Relaxed structures: Fm-3m SrO(100) on Fm-3m CaO(100)

4 cells of SrO(100) on 5 of CaO(100), with [01-1] along [01-3]; the film is strained by +4.1% and +4.1% in the plane and −1.8% along its normal. The learned potential PET-MAD placed the film on the substrate, for up to three pairs of terminations. DFT then relaxed up to 6 Å on each side of the interface, with the rest of the substrate held and the rest of the film rigid, and the same atoms of each slab alone.

The interface (40 Ca, 68 O and 28 Sr atoms), relaxed in r2SCAN+rVV10:
136
Lattice="3.3892 6.7783 0 -6.7783 3.3892 0 0 0 48" pbc="T T F"
Ca -1.694 1.692 6.747
Ca -5.083 5.081 6.747
Ca -1.694 5.081 6.747
Ca 1.696 5.081 6.747
Ca -1.694 8.47 6.747
O -3.39 3.386 6.778
O -0.001 3.386 6.778
O -3.39 6.775 6.778
O -0.001 6.775 6.778
O 3.389 6.775 6.778
O -1.695 1.694 9.123
Ca -6.778 3.388 9.113
Ca -3.389 3.388 9.113
Ca 0.001 3.388 9.113
O -5.085 5.084 9.123
O -1.695 5.084 9.123
O 1.694 5.084 9.123
Ca -3.389 6.777 9.113
Ca 0.001 6.777 9.113
O -1.695 8.473 9.123
O 0 0 11.505
Ca -1.695 1.695 11.505
O -3.389 3.389 11.505
O 0 3.389 11.505
Ca -5.084 5.084 11.505
Ca -1.695 5.084 11.505
Ca 1.695 5.084 11.505
O -3.389 6.778 11.505
O 0 6.778 11.505
Ca -1.695 8.473 11.505
Ca 0 0 13.901
O -1.695 1.695 13.901
Ca -3.389 3.389 13.901
Ca 0 3.389 13.901
O -5.084 5.084 13.901
O -1.695 5.084 13.901
O 1.695 5.084 13.901
Ca -3.389 6.778 13.901
Ca 0 6.778 13.901
O -1.695 8.473 13.901
O 0 0 16.298
Ca -1.695 1.695 16.298
O -3.389 3.389 16.298
O 0 3.389 16.298
Ca -5.084 5.084 16.298
Ca -1.695 5.084 16.298
Ca 1.695 5.084 16.298
O -3.389 6.778 16.298
O 0 6.778 16.298
Ca -1.695 8.473 16.298
Ca 0 0 18.694
O -1.695 1.695 18.694
Ca -3.389 3.389 18.694
Ca 0 3.389 18.694
O -5.084 5.084 18.694
O -1.695 5.084 18.694
O 1.695 5.084 18.694
Ca -3.389 6.778 18.694
Ca 0 6.778 18.694
O -1.695 8.473 18.694
O -0.027 6.773 21.048
O 0.006 0.046 21.091
Ca -1.708 1.722 21.088
O -3.412 3.378 21.094
O 0.02 3.384 21.104
Ca -1.724 5.036 21.078
Ca -5.059 5.082 21.106
Ca 1.74 5.083 21.05
O -3.361 6.76 21.104
Ca -1.72 8.503 21.089
O 1.739 5.165 23.31
Ca -0.039 6.714 23.259
O -1.821 1.639 23.449
Ca 0.126 3.473 23.434
Ca -0.087 0.125 23.479
O -1.638 4.982 23.457
O -5.052 5.147 23.54
Ca -3.294 6.755 23.512
O -1.763 8.469 23.483
Ca -3.459 3.287 23.625
O -3.659 2.937 26.121
Sr -1.483 4.218 26.145
O -0.265 0.854 26.185
O 0.902 4.51 26.216
Sr -4.898 5.554 26.168
O -2.523 6.392 26.183
Sr 0.794 7.306 26.154
Sr -2.626 8.804 26.173
Sr 1.24 4.681 28.615
O 0.482 7.243 28.595
Sr -0.37 1.269 28.669
Sr -3.761 3.001 28.666
O -1.329 3.881 28.666
O -4.706 5.503 28.687
Sr -2.173 6.402 28.677
O -2.89 8.879 28.671
O -0.422 1.29 31.177
O -3.811 2.984 31.177
Sr -1.269 3.832 31.177
O 1.273 4.679 31.177
Sr -4.658 5.526 31.177
O -2.116 6.374 31.177
Sr 0.426 7.221 31.177
Sr -2.963 8.915 31.177
Sr -0.422 1.29 33.704
Sr -3.811 2.984 33.704
O -1.269 3.832 33.704
Sr 1.273 4.679 33.704
O -4.658 5.526 33.704
Sr -2.116 6.374 33.704
O 0.426 7.221 33.704
O -2.963 8.915 33.704
O -0.422 1.29 36.232
O -3.811 2.984 36.232
Sr -1.269 3.832 36.232
O 1.273 4.679 36.232
Sr -4.658 5.526 36.232
O -2.116 6.374 36.232
Sr 0.426 7.221 36.232
Sr -2.963 8.915 36.232
Sr -0.419 1.295 38.764
Sr -3.808 2.989 38.764
O -1.274 3.829 38.771
Sr 1.276 4.684 38.764
O -4.663 5.523 38.771
Sr -2.114 6.379 38.764
O 0.42 7.218 38.771
O -2.969 8.912 38.771
O -0.421 1.278 41.201
O -3.81 2.973 41.201
O 1.273 4.668 41.201
O -2.116 6.362 41.201
Sr -1.272 3.834 41.251
Sr -4.661 5.528 41.251
Sr 0.423 7.223 41.251
Sr -2.966 8.917 41.251

The strained slab of Fm-3m SrO(100) alone (28 O and 28 Sr atoms), relaxed in r2SCAN+rVV10:
56
Lattice="3.3892 6.7783 0 -6.7783 3.3892 0 0 0 28.8" pbc="T T F"
O -0.414 1.28 6.913
O -3.806 2.972 6.913
Sr -1.269 3.84 6.865
O 1.277 4.667 6.913
Sr -4.661 5.534 6.865
O -2.109 6.364 6.913
Sr 0.422 7.229 6.865
Sr -2.964 8.923 6.865
O -1.269 3.833 9.326
O -4.656 5.527 9.326
O 0.428 7.222 9.326
O -2.963 8.917 9.326
Sr -0.421 1.293 9.351
Sr -3.81 2.989 9.351
Sr 1.274 4.685 9.351
Sr -2.117 6.377 9.351
O -0.42 1.292 11.875
O -3.809 2.987 11.875
Sr -1.267 3.834 11.875
O 1.275 4.681 11.875
Sr -4.657 5.529 11.875
O -2.115 6.376 11.875
Sr 0.427 7.223 11.875
Sr -2.962 8.918 11.875
Sr -0.42 1.292 14.402
Sr -3.809 2.987 14.402
O -1.267 3.834 14.402
Sr 1.275 4.681 14.402
O -4.657 5.529 14.402
Sr -2.115 6.376 14.402
O 0.427 7.223 14.402
O -2.962 8.918 14.402
O -0.42 1.292 16.929
O -3.809 2.987 16.929
Sr -1.267 3.834 16.929
O 1.275 4.681 16.929
Sr -4.657 5.529 16.929
O -2.115 6.376 16.929
Sr 0.427 7.223 16.929
Sr -2.962 8.918 16.929
Sr -0.417 1.297 19.462
Sr -3.807 2.992 19.462
O -1.273 3.831 19.469
Sr 1.277 4.686 19.462
O -4.662 5.526 19.469
Sr -2.112 6.381 19.462
O 0.422 7.22 19.469
O -2.967 8.915 19.469
O -0.42 1.281 21.899
O -3.809 2.975 21.899
Sr -1.27 3.836 21.949
O 1.275 4.67 21.899
Sr -4.659 5.531 21.949
O -2.114 6.365 21.899
Sr 0.425 7.225 21.949
Sr -2.965 8.92 21.949
